Relaxed structures: amorphous Ge22Te65Se13

A learned potential made each cell by melting and quenching, and DFT then relaxed it at 0 K.

A cell of the glass, with its volume free (22 Ge, 13 Se and 65 Te atoms), relaxed in r2SCAN+rVV10:
100
Lattice="15.0848 0 0 0 15.0848 0 0 0 15.0848" pbc="T T T"
Te 4.765 8.227 0.401
Se 14.477 7.975 0.522
Te 3.728 2.343 0.624
Ge 13.268 5.919 0.58
Ge 10.61 12.935 0.611
Ge 0.031 4.279 0.768
Ge 7 4.636 1.324
Se 8.214 6.707 1.418
Te 12.206 14.91 1.399
Se 8.813 3.062 1.492
Te 10.957 9.094 1.789
Se 14.415 11.384 1.91
Te 5.612 0.335 1.996
Se 14.471 2.469 2.185
Te 1.783 5.697 2.15
Ge 13.491 9.252 2.291
Te 2.047 13.735 2.481
Te 11.612 5.434 2.585
Te 6.154 9.007 2.689
Ge 9.972 11.439 2.661
Ge 3.356 3.72 2.788
Te 4.876 11.534 2.932
Te 7.141 13.184 3.19
Te 5.653 4.738 3.554
Te 9.656 0.592 3.692
Ge 3.686 0.149 3.809
Ge 12.998 3.539 3.752
Te 1.859 8.933 4.031
Se 11.767 12.57 4
Te 14.964 14.45 3.986
Ge 14.338 11.836 4.384
Se 2.669 2.219 4.508
Te 14.31 8.306 4.613
Te 11.061 7.284 5.019
Te 11.737 1.674 5.137
Te 7.39 1.258 5.316
Te 8.589 10.686 5.417
Te 7.559 7.243 5.566
Te 14.37 4.501 5.731
Te 1.959 11.13 5.739
Ge 4.665 11.476 5.791
Te 4.946 8.141 5.92
Ge 10.724 12.066 6.127
Te 4.224 14.257 6.142
Te 7.825 3.902 6.229
Te 12.007 5.316 6.895
Te 3.492 4.756 6.99
Te 9.71 8.773 7.16
Se 11.96 10.547 7.43
Te 7.586 14.308 7.391
Te 13.83 13.667 7.5
Te 10.391 14.296 7.495
Te 14.88 1.063 8.255
Te 4.178 2.522 8.464
Te 1.608 8.275 8.525
Te 5.779 7.879 8.597
Te 12.231 2.376 8.783
Te 8.83 3.215 8.771
Se 3.782 11.545 8.854
Se 0.268 4.599 8.979
Ge 2.327 5.836 9.054
Te 7.627 11.644 9.242
Te 9.522 5.768 9.542
Ge 3.789 9.234 9.545
Te 12.865 7.817 9.785
Ge 12.887 12.488 9.795
Te 0.253 11.422 9.972
Te 5.665 3.957 10.281
Ge 5.396 12.339 10.448
Te 5.393 14.964 10.514
Te 1.069 0.282 10.71
Ge 14.031 5.599 10.69
Ge 7.38 6.962 10.801
Te 9.963 14.856 10.835
Te 12.36 3.591 11.222
Te 9.5 12.14 11.252
Te 3.412 5.302 11.393
Te 9.409 8.694 11.536
Te 13.609 14.553 11.589
Te 4.122 8.913 12.141
Te 12.536 9.089 12.184
Te 15.039 10.489 12.517
Se 8.784 2.786 12.719
Te 0.436 6.29 12.654
Te 4.626 11.581 12.819
Se 7.492 5.879 13.079
Te 4.831 0.012 13.188
Ge 9.568 0.575 13.239
Te 2.193 14.115 13.379
Te 0.575 3.278 13.51
Se 11.562 12.067 13.645
Te 8.169 9.882 13.68
Te 11.393 5.796 13.8
Ge 13.925 12.858 13.837
Te 11.874 1.531 14.29
Te 5.411 4.173 14.372
Ge 10.072 3.574 14.589
Ge 7.161 7.688 14.586
Te 0.633 0.699 14.905
Te 8.383 14.174 15.016

A cell of the glass, with its volume free (22 Ge, 13 Se and 65 Te atoms), relaxed in r2SCAN+rVV10:
100
Lattice="15.0845 0 0 0 15.0845 0 0 0 15.0845" pbc="T T T"
Te 8.241 14.728 0.09
Ge 14.436 3.779 0.268
Ge 4.42 9.812 0.577
Te 12.835 10.156 0.739
Ge 6.788 12.628 0.678
Te 11.833 12.707 0.846
Te 14.099 1.365 1.219
Te 8.028 10.479 1.264
Te 7.522 6.86 1.643
Te 4.682 7.14 1.767
Te 11.332 6.596 1.987
Ge 4.23 15.071 1.992
Te 8.876 2.819 2.075
Te 6.328 3.824 2.142
Te 2.589 3.708 2.183
Te 0.272 5.283 2.208
Se 5.329 13.031 2.558
Ge 1.023 1.725 2.864
Se 2.049 14.623 2.881
Te 10.064 12.379 2.95
Te 2.199 10.397 3.084
Te 0.117 8.68 3.532
Te 5.121 1.773 3.609
Se 11.509 1.261 3.925
Te 12.094 4.671 3.853
Te 10.467 8.379 3.993
Ge 9.477 4.352 4.093
Ge 8.501 6.658 4.116
Se 3.825 6.854 4.167
Te 14.257 13.582 4.437
Ge 11.646 13.994 4.43
Te 6.142 10.211 4.534
Ge 3.752 9.176 4.826
Te 15.036 2.747 5.034
Te 7.979 13.948 5.266
Te 13.679 9.889 5.623
Ge 14.974 0.405 6.099
Ge 10.526 1.675 6.074
Te 8.374 3.105 6.142
Se 3.546 3.837 6.059
Te 7.188 6.67 6.364
Te 0.815 11.325 6.423
Ge 7.168 9.262 6.734
Te 9.627 10.197 6.773
Te 10.296 14.201 6.83
Te 2.325 14.922 6.877
Se 14.941 6.333 7.235
Te 2.572 9.335 7.205
Te 11.081 6.051 7.398
Te 12.269 2.87 7.63
Te 6.345 14.457 7.567
Ge 2.95 2.226 7.741
Te 4.685 12.263 7.658
Te 3.986 5.599 7.874
Te 13.345 0.379 8.172
Te 12.434 11.933 8.48
Ge 1.523 5.42 8.68
Se 1.027 3.093 8.931
Ge 13.205 6.291 8.87
Te 5.947 9.844 9
Te 5.061 1.831 9.283
Ge 10.855 9.811 9.25
Te 9.46 7.216 9.356
Te 14.958 11.703 9.585
Te 8.242 12.449 9.716
Se 9.802 1.365 9.968
Te 6.225 7.133 10.19
Te 13.284 8.576 10.227
Te 13.31 4.262 10.579
Te 8.031 3.089 10.745
Se 1.426 6.753 10.672
Te 1.465 0.464 10.823
Se 9.444 10.645 11.067
Te 3.398 13.528 11.211
Ge 9.24 14.427 11.173
Te 3.318 10.568 11.307
Ge 12.601 1.043 11.668
Te 3.902 2.563 11.754
Te 10.07 6.099 11.857
Ge 15.079 5.45 12.09
Te 4.254 7.659 12.199
Te 11.483 13.705 12.237
Te 14.197 11.249 12.336
Ge 12.102 7.689 12.44
Te 5.746 4.533 12.716
Te 7.186 15.017 12.695
Te 14.974 0.554 13.045
Ge 1.524 10.662 13.256
Te 8.246 3.453 13.531
Se 14.083 7.021 13.622
Te 1.449 4.056 13.698
Se 5.441 11.974 13.884
Ge 3.668 13.606 13.859
Te 11.326 1.639 13.992
Te 6.219 8.55 13.988
Te 10.823 9.124 14.184
Te 12.056 4.302 14.376
Te 2.129 8.493 14.594
Se 4.184 0.663 14.776
Te 1.659 12.562 15.077

A cell of the glass, with its volume free (22 Ge, 13 Se and 65 Te atoms), relaxed in r2SCAN+rVV10:
100
Lattice="15.0563 0 0 0 15.0563 0 0 0 15.0563" pbc="T T T"
Te 2.684 1.259 0.081
Te 1.163 4.108 0.083
Se 8.913 3.093 0.24
Ge 2.01 7.595 0.267
Se 3.941 13.966 0.3
Te 5.546 4.278 0.796
Ge 7.737 14.331 0.769
Te 10.348 14.201 0.96
Te 7.991 7.53 1.067
Te 14.72 7.384 1.322
Te 6.759 11.971 1.326
Se 12.445 2.627 1.581
Ge 3.142 4.707 1.671
Te 11.138 10.119 1.712
Te 10.819 6.57 2.103
Se 3.423 7.045 2.155
Te 6.659 1.037 2.389
Te 14.005 13.116 2.625
Ge 0.693 9.47 2.758
Te 0.133 2.707 3.134
Ge 11.52 4.297 3.072
Te 13.264 10.52 3.575
Te 7.416 8.37 3.73
Te 5.004 10.22 3.686
Te 10.064 13.571 3.651
Te 2.839 0.073 3.826
Te 2.724 3.388 3.938
Te 2.637 12.236 4.004
Te 9.751 2.677 4.075
Te 9.237 10.57 4.067
Te 13.599 5.264 4.439
Te 12.6 14.593 4.526
Te 6.989 14.448 4.649
Te 7.703 4.434 4.695
Te 11.871 7.572 4.8
Te 1.088 8.314 5.202
Ge 3.619 8.878 5.522
Te 0.112 1.156 5.617
Ge 4.694 0.072 5.678
Te 5.019 6.633 5.787
Ge 2.608 12.089 6.646
Se 4.746 2.26 6.654
Te 12.798 2.275 6.688
Ge 6.997 3.112 6.852
Te 9.864 12.322 7.054
Se 0.374 12.254 7.28
Te 2.357 4.416 7.415
Te 12.911 8.506 7.384
Te 9.017 1.499 7.461
Te 8.774 8.654 7.529
Se 3.79 10.196 7.515
Te 7.066 12.775 7.549
Se 3.913 13.898 7.599
Te 15.012 5.695 7.759
Te 10.722 4.966 8.049
Ge 5.417 6.492 8.365
Te 11.219 14.332 8.458
Ge 14.188 3.321 8.659
Se 6.8 4.579 8.746
Ge 10.892 7.521 8.678
Te 1.173 1.67 8.852
Ge 0.42 10.368 8.973
Ge 7.643 14.906 8.988
Te 6.732 8.53 9.37
Te 12.816 10.947 9.521
Te 3.091 6.237 9.56
Te 14.618 14.774 10.197
Te 5.983 1.355 10.3
Ge 11.003 4.293 10.514
Te 8.885 11.238 10.533
Te 9.532 13.946 10.738
Te 1.804 11.928 10.779
Se 11.269 8.083 10.992
Te 13.493 3.945 11.128
Te 3.834 0.025 11.361
Te 9.448 2.371 11.421
Te 4.131 8.091 11.683
Te 12.88 12.48 11.842
Ge 10.462 6.101 12.039
Te 14.983 8.519 12.128
Ge 2.194 9.778 12.093
Se 5.31 11.715 12.419
Te 0.768 0.688 12.586
Te 8.053 6.231 12.87
Te 11.695 1.014 13.104
Ge 7.707 3.569 13.198
Te 9.273 10.641 13.158
Te 2.593 5.981 13.318
Ge 13.844 10.543 13.335
Ge 5.12 13.905 13.322
Se 7.387 14.735 13.482
Te 4.831 2.54 13.808
Te 12.239 5.371 13.851
Ge 6.818 10.837 14.053
Se 12.261 9.213 14.502
Te 13.981 14.9 14.49
Ge 11.175 3.078 14.645
Te 5.748 8.585 14.775
Te 2.736 10.143 14.76
Te 0.445 11.866 14.908

A cell of the glass, with its volume free (22 Ge, 13 Se and 65 Te atoms), relaxed in r2SCAN+rVV10:
100
Lattice="15.205 0 0 0 15.205 0 0 0 15.205" pbc="T T T"
Te 13.371 9.466 0.235
Te 8.127 6.14 0.302
Te 10.888 2.897 0.382
Ge 8.04 10.731 0.533
Te 6.633 12.962 0.509
Te 10.705 7.068 0.644
Te 10.425 11.701 0.659
Ge 9.068 13.949 0.788
Te 5.513 1.013 0.974
Ge 13.063 4.293 1.134
Te 1.989 10.705 1.12
Te 2.802 3.732 1.198
Te 12.793 14.362 1.163
Te 5.137 5.192 1.511
Se 14.686 2.513 1.631
Ge 8.784 3.998 1.658
Te 1.735 7.87 1.92
Te 4.938 9.815 2.128
Ge 6.542 3.059 2.223
Se 7.509 9.452 2.429
Ge 11.733 1.231 2.537
Se 2.571 13.842 2.574
Te 9.308 0.144 2.926
Te 1.309 5.092 3.065
Ge 4.557 15.047 3.145
Se 13.077 5.473 3.204
Ge 10.84 6.43 3.246
Te 14.012 11.304 3.517
Se 9.352 4.64 3.867
Te 6.256 13.357 4.168
Te 0.042 0.391 4.729
Te 2.557 12.266 4.66
Te 3.928 1.721 4.84
Te 6.538 2.636 4.819
Te 3.549 5.538 4.89
Ge 0.055 13 5.132
Te 14.407 9.184 5.175
Te 6.509 7.738 5.256
Se 11.732 2.498 5.487
Te 11.113 7.804 5.496
Se 11.756 14.006 5.529
Te 2.016 9.139 5.745
Ge 13.083 0.679 6.184
Te 8.665 9.068 6.181
Te -0.001 3.724 6.396
Te 13.306 5.785 6.617
Ge 5.894 14.088 6.637
Ge 2.062 5.214 7.004
Te 5.804 5.717 7.082
Se 7.44 0.581 7.34
Ge 11.515 3.968 7.414
Se 11.243 10.886 7.441
Ge 12.506 12.854 7.439
Se 14.89 12.553 7.468
Te 3.511 14.867 7.469
Te 6.802 11.803 7.551
Te 9.035 4.72 7.681
Te 1.61 7.603 8.014
Te 3.501 3.65 8.573
Ge 13.247 0.694 8.693
Te 3.426 10.672 9.05
Te 5.717 7.564 9.289
Se 11.758 14.129 9.299
Te 13.086 7.763 9.445
Ge 7.079 0.009 9.608
Ge 11.97 10.105 9.586
Te 0.374 0.257 9.739
Te 12.139 2.82 9.687
Te 3.587 13.359 9.848
Te 7.079 12.569 10.161
Te 15.09 4.503 10.443
Te 8.385 4.116 10.495
Te 14.129 11.304 10.529
Se 9.05 0.646 10.742
Te 4.971 0.971 10.818
Te 2.594 4.932 10.886
Te 9.454 7.474 10.972
Te 5.057 10.201 11.182
Te 6.099 5.683 11.269
Te 9.924 10.157 11.27
Ge 0.091 2.149 11.518
Te 13.244 8.474 12.137
Te 12.953 12.791 12.516
Te 11.399 6.389 12.691
Te 1.372 7.913 12.84
Ge 7.981 0.786 12.903
Te 5.828 14.439 12.88
Te 13.153 1.851 13.012
Te 2.227 2.153 13.023
Te 7.365 3.2 13.446
Te 7.292 9.245 13.704
Te 3.788 7.018 13.852
Te 3.34 11.161 13.87
Se 9.848 15.01 14.002
Te 14.298 5.348 14.313
Te 14.689 11.709 14.373
Te 1.411 15.047 14.389
Ge 4.879 9.266 14.734
Ge 14.328 0.846 15.146
Ge 0.062 7.632 15.141

A cell of the glass, with its volume free (22 Ge, 13 Se and 65 Te atoms), relaxed in r2SCAN+rVV10:
100
Lattice="15.1569 0 0 0 15.1569 0 0 0 15.1569" pbc="T T T"
Te 9.372 13.38 0.274
Te 5.038 3.476 0.444
Te 2.81 15.116 0.433
Te 14.666 10.198 0.683
Te 8.58 4.513 1.027
Te 11.122 5.521 0.955
Te 2.188 7.938 1.17
Te 12.191 0.917 1.326
Se 5.689 6.703 1.422
Te 6.177 10.091 1.421
Ge 13.103 13.606 1.619
Te 2.488 11.66 1.924
Te 0.956 2.746 2.039
Te 5.212 12.598 2.112
Te 8.338 1.533 2.214
Ge 5.906 2.467 2.703
Te 8.083 13.825 2.703
Ge 11.876 3.678 2.789
Ge 14.27 1.136 2.901
Te 9.274 8.929 2.895
Se 11.681 12.19 2.943
Se 15.089 14.04 2.883
Te 14.154 5.253 3.011
Ge 7.219 5.732 2.97
Ge 3.819 6.731 3.045
Se 4.477 0.832 3.614
Te 0.655 8.343 4.034
Ge 2.416 10.272 4.086
Te 11.744 8.869 4.182
Ge 2.194 1.68 4.282
Se 6.046 4.173 4.356
Te 4.756 9.121 4.377
Se 10.621 4.71 4.666
Ge 12.34 6.336 4.698
Te 11.227 13.976 4.704
Te 7.89 7.444 4.79
Ge 14.909 4.169 5.315
Te 13.705 1.819 5.371
Te 2.344 4.127 5.486
Te 4.576 12.873 5.988
Te 1.704 11.575 6.237
Te 7.294 14.714 6.275
Te 9.22 1.573 6.35
Te 14.674 9.732 6.359
Te 3.816 7.683 6.645
Te 8.843 10.603 6.56
Te 13.764 5.881 6.914
Te 12.657 12.958 6.861
Te 2.599 14.994 6.881
Te 4.663 1.87 7.307
Ge 8.469 12.863 7.798
Se 11.895 8.791 7.99
Te 0.79 1.751 8.27
Ge 4.312 11.718 8.379
Te 6.559 4.055 8.464
Te 4.999 9.11 8.617
Ge 8.683 2.464 8.741
Ge 9.692 9.395 8.714
Te 10.746 13.756 8.753
Te 2.664 5.495 9.032
Te 0.558 9.112 8.984
Ge 2.991 2.863 9.062
Te 10.513 4.309 9.144
Te 12.529 2.284 9.33
Se 8.435 7.465 9.436
Te 6.67 12.24 9.716
Te 15.085 12.701 9.685
Ge 13.298 8.5 9.888
Te 2.761 13.779 9.872
Te 5.543 14.8 10.262
Te 14.399 0.097 10.545
Te 8.747 0.65 10.663
Se 9.652 10.651 10.721
Ge 5.74 4.077 10.99
Te 13.487 6.207 11.203
Te 4.147 6.109 11.305
Ge 11.188 1.453 11.431
Te 3.962 2.15 11.389
Ge 8.621 8.615 11.528
Se 12.836 9.943 11.735
Ge 9.962 4.96 11.845
Te 3.872 12.216 12.056
Te 1.407 8.48 12.185
Se 12.316 14.696 12.219
Te 6.264 9.028 12.53
Te 7.634 3.752 12.635
Ge 14.014 8.192 12.812
Te 0.897 3.018 12.892
Se 11.159 3.175 13.076
Te 1.828 11.009 13.324
Te 9.983 7.517 13.442
Te 1.049 0.305 13.513
Te 7.353 13.09 13.601
Ge 7.432 10.554 14.292
Te 14.285 4.58 14.396
Te 13.53 12.356 14.539
Te 5.175 0.895 14.565
Te 10.013 10.11 14.609
Te 1.791 5.494 15.036
Se 13.33 8.128 15.099

A cell of the glass, with its volume free (22 Ge, 13 Se and 65 Te atoms), relaxed in r2SCAN+rVV10:
100
Lattice="14.96 0 0 0 14.96 0 0 0 14.96" pbc="T T T"
Te 13.678 3.428 0.205
Te 10.26 3.708 0.241
Ge 1.335 3.21 0.295
Te 8.785 0.811 0.403
Se 6.602 5.686 0.655
Te 7.357 13.3 0.715
Te 6.636 9.682 0.771
Se 2.706 12.503 0.775
Te 2.67 5.428 0.947
Se 10.974 9.744 0.924
Te 14.105 12.485 1.03
Te 13.703 0.47 1.138
Ge 11.47 12.095 1.063
Ge 2.666 10.142 1.247
Te 0.332 9.037 1.399
Te 2.019 0.997 1.549
Te 4.844 1.599 1.466
Te 12.817 5.805 1.618
Ge 7.728 3.961 2.143
Ge 9.895 0.47 2.754
Ge 6.297 6.947 2.901
Te 6.062 14.058 3.067
Te 9.117 6.157 3.183
Te 11.656 8.722 3.203
Te 0.029 6.169 3.255
Te 11.747 2.203 3.359
Te 4.058 10.489 3.406
Te 10.689 12.999 3.366
Te 3.772 3.355 3.592
Te 14.023 10.078 3.929
Te 3.414 7.782 4.066
Te 7.413 11.796 4.334
Te 1.425 12.518 4.298
Te 0.142 3.632 4.426
Te 6.09 4.623 4.44
Te 8.073 0.994 4.602
Te 14.257 14.22 4.988
Ge 9.807 5.265 5.57
Te 3.379 14.208 5.668
Te 10.365 2.599 5.814
Te 2.213 4.922 5.768
Te 12.215 6.197 5.76
Te 7.32 8.527 5.987
Ge 4.69 8.253 6.303
Te 12.365 10.658 6.439
Te 1.325 1.029 6.531
Te 0.544 7.943 6.686
Te 6.451 12.644 6.771
Se 3.643 10.295 6.86
Te 4.002 2.039 7.185
Ge 13.607 12.881 7.182
Te 13.833 2.823 7.356
Te 9.734 13.563 7.473
Te 8.345 5.811 7.721
Se 4.245 6.546 7.882
Ge 7.374 10.42 7.898
Ge 14.31 9.835 8.062
Se 0.545 11.929 8.268
Te 12.343 5.636 8.555
Ge 2.132 7.393 8.697
Te 7.444 1.803 8.762
Te 9.675 3.572 8.843
Te 12.086 14.219 8.818
Te 9.598 11.199 8.968
Te 11.025 8.036 9.105
Ge 4.083 10.467 9.204
Te 4.096 13.122 9.283
Te 1.152 5.271 9.806
Se 6.211 9.552 9.773
Te 3.979 1.538 9.891
Te 14.057 2.434 10.085
Te 0.112 14.855 10.23
Se 2.443 9.107 10.329
Te 13.262 9.066 10.372
Ge 5.806 3.561 10.487
Ge 7.97 0.954 11.223
Se 7.693 13.543 11.49
Te 10.526 1.47 11.607
Ge 5.331 13.226 11.569
Te 8.447 5.633 11.899
Te 12.51 5.228 11.988
Ge 2.315 5.328 12.114
Te 4.831 5.954 12.161
Se 1.047 11.591 12.298
Te 11.975 11.566 12.462
Ge 10.253 3.931 12.64
Se 4.815 11.127 12.61
Te 6.369 2.208 12.825
Te 2.128 2.808 12.796
Se 3.955 14.619 12.952
Te 14.348 0.316 13.058
Te 11.813 7.636 13.153
Ge 14.171 12.697 13.335
Te 8.077 9.35 13.406
Ge 2.998 12.465 13.402
Te 1.137 6.784 13.964
Se 10.682 13.153 14.044
Ge 9.258 6.965 14.139
Ge 4.832 4.306 14.373
Te 4.198 8.577 14.763
